Relaxed surfaces of DyVO4 (I41/a)

Miller indices refer to the conventional cell with roughly a = 5.0 Å, c = 11.2 Å. A slab's termination, or an adsorbate's site, needn't be the most stable one. Unless it was free, the lattice is the bulk crystal's, which may come from another functional.

A (001) slab (4 Dy, 16 O and 4 V atoms), relaxed in r2SCAN:
24
Lattice="5.02 0 0 0 5.02 0 0 0 25.5246" pbc="T T F"
O 3.362 2.606 7.687
O 1.658 4.924 7.687
V 2.51 3.765 8.574
Dy 0 1.255 8.662
O 1.224 2.943 9.458
O 3.796 4.587 9.458
O 1.23 0.489 10.48
O 3.79 2.021 10.48
Dy 0 3.765 11.346
V 2.51 1.255 11.357
O 1.782 2.52 12.26
O 3.238 5.011 12.26
O 4.292 2.52 13.265
O 0.728 5.011 13.265
V 0 1.255 14.167
Dy 2.51 3.765 14.179
O 3.74 0.489 15.045
O 1.28 2.021 15.045
O 3.734 2.943 16.067
O 1.286 4.587 16.067
Dy 2.51 1.255 16.863
V 0 3.765 16.951
O 0.852 2.606 17.838
O 4.168 4.924 17.838

A (114) slab (10 Dy, 40 O and 10 V atoms), relaxed in r2SCAN:
60
Lattice="7.0994 0 0 3.5497 9.0358 0 0 0 28.3879" pbc="T T F"
O 7.668 7.729 7.979
V 6.543 7.658 9.227
Dy 9.651 7.905 9.307
O 4.919 8.518 9.269
O 3.184 1.672 9.365
O 6.274 6.048 9.581
O 6.088 1.117 9.665
O 2.775 5.724 9.833
Dy 1.146 1.562 10.321
V 4.577 1.92 10.287
O 4.883 3.554 10.27
O 7.722 8.181 10.409
O 2.108 3.39 11.402
V 2.555 5.07 11.369
Dy 6.071 5 11.553
O 10.175 7.94 11.555
O 4.128 1.4 11.906
O 6.681 2.742 12.036
O 8.259 5.877 11.973
O 5.816 7.262 12.107
O 1.383 0.729 12.329
O 3.973 5.258 12.377
V 4.436 8.114 12.586
Dy 7.991 8.17 12.597
V 6.257 2.225 13.603
Dy 2.722 2.299 13.551
O 5.908 0.536 13.762
O 6.502 5.12 13.864
O 4.834 3.101 14.072
O 3.064 0.069 14.237
O 4.035 7.515 14.151
O 2.265 4.483 14.316
O 7.697 2.465 14.524
O 8.291 7.048 14.625
Dy 4.377 5.285 14.837
V 7.941 5.36 14.785
V 6.213 8.506 15.801
Dy 9.757 8.45 15.79
O 3.126 2.326 16.01
O 5.717 6.856 16.059
O 1.283 0.322 16.281
O 5.94 1.708 16.415
O 7.518 4.843 16.351
O 2.971 6.185 16.482
Dy 1.028 2.585 16.835
O 7.573 8.68 16.833
V 4.544 2.515 17.019
O 4.991 4.195 16.986
O 10.026 8.44 17.979
O 2.216 4.031 18.118
V 2.522 5.664 18.101
Dy 5.954 6.022 18.067
O 4.324 1.86 18.554
O 8.111 6.468 18.723
O 0.825 1.536 18.807
O 3.915 5.912 19.023
O 5.73 8.103 19.119
Dy 8.097 8.715 19.081
V 4.106 8.962 19.161
O 10.081 8.891 20.409

A (213) slab (12 Dy, 48 O and 12 V atoms), relaxed in r2SCAN:
72
Lattice="6.6215 0 0 1.9029 11.0626 0 0 0 27.765" pbc="T T F"
O 7.89 7.673 6.666
O 6.851 9.983 7.867
V 7.739 8.471 8.028
O 6.1 3.703 8.695
O 2.667 9.1 8.652
O 2.061 0.485 9.046
Dy 4.952 9.51 9.007
O 4.583 1.5 9.148
O 6.553 7.724 9.152
Dy 6.388 0.124 9.359
O 2.61 3.376 9.376
V 3.059 1.792 9.738
V 6.339 3.518 10.25
O 6.375 10.343 10.581
O 6.928 1.886 10.659
O 7.327 4.915 10.76
Dy 2.916 4.999 10.883
O 4.584 8.359 10.926
O 2.145 7.219 11.049
O 4.83 3.793 11.121
Dy 6.472 6.948 11.257
O 2.562 10.151 11.256
O 3.042 1.677 11.506
V 3.05 8.548 11.689
O 4.483 6.161 12.338
V 6.4 10.28 12.286
Dy 1.193 0.969 12.631
O 7.013 8.688 12.614
O 5.476 0.544 12.769
O 2.662 4.165 12.906
O 4.866 10.453 13.025
Dy 4.479 2.64 13.093
O 6.818 3.038 13.135
O 7.242 5.937 13.296
O 3.055 8.474 13.396
V 1.135 4.353 13.715
V 4.497 6.069 14.05
O 2.577 1.947 14.369
O 5.01 4.485 14.469
O 5.435 7.383 14.63
Dy 7.774 7.782 14.672
O 2.668 11.031 14.74
O 2.97 6.256 14.859
O 6.777 9.877 14.996
Dy 4.438 9.452 15.134
O 5.24 1.733 15.151
O 1.148 4.26 15.427
V 5.853 0.141 15.479
V 2.581 1.874 16.076
O 2.589 8.744 16.259
O 3.07 0.27 16.509
Dy 5.781 3.474 16.508
O 7.423 6.628 16.644
O 3.486 3.203 16.716
O 1.047 2.062 16.839
Dy 2.715 5.422 16.882
O 4.926 5.506 17.005
O 5.325 8.535 17.106
O 5.877 0.078 17.184
V 5.913 6.904 17.515
V 2.573 8.629 18.027
O 3.021 7.045 18.389
Dy 5.864 10.298 18.406
O 5.7 2.698 18.613
O 7.67 8.921 18.617
O 3.57 9.936 18.719
Dy 0.68 0.911 18.758
O 2.965 1.321 19.113
O 6.153 6.718 19.07
V 4.513 1.951 19.737
O 5.402 0.438 19.898
O 4.363 2.748 21.1

A (112) slab (8 Dy, 32 O and 8 V atoms), relaxed in r2SCAN:
48
Lattice="6.6215 0 0 0 7.0994 0 0 0 27.6854" pbc="T T F"
O 1.385 0.675 7.748
O 4.574 0.488 8.53
O 6.536 5.627 8.7
O 3.997 4.718 8.974
V 1.639 0.948 9.291
V 5.028 6.14 9.27
O 2.603 2.446 9.357
Dy 4.824 2.563 9.476
Dy 1.733 4.574 9.508
O 0.126 1.415 10.046
O 2.264 6.601 10.142
O 6.361 3.977 10.699
O 5.009 6.522 10.993
O 4.543 2.236 11.646
O 2.545 4.106 11.56
O 2.09 1.267 12.172
Dy 6.404 0.863 12.288
Dy 3.114 6.243 12.315
V 3.039 2.669 12.382
V 6.361 4.429 12.356
O 0.736 5.835 12.475
O 4.84 4.797 13.083
O 0.309 3.018 13.17
O 4.495 0.522 13.632
O 3.039 3.027 14.053
O 0.604 0.531 14.515
O 2.694 5.852 14.602
O 0.177 4.814 15.21
V 4.495 0.88 15.303
V 1.173 6.221 15.329
Dy 1.13 2.687 15.397
Dy 4.42 4.406 15.371
O 5.444 2.283 15.513
O 2.991 1.314 16.039
O 4.989 6.543 16.125
O 2.525 4.127 16.692
O 1.174 6.672 16.986
O 5.27 4.048 17.544
O 0.787 2.135 17.639
Dy 2.71 0.987 18.209
Dy 5.801 6.075 18.178
O 4.931 1.104 18.329
V 5.895 2.602 18.395
V 2.506 4.509 18.415
O 3.537 5.931 18.712
O 0.998 5.023 18.985
O 2.96 3.061 19.156
O 6.149 2.875 19.938
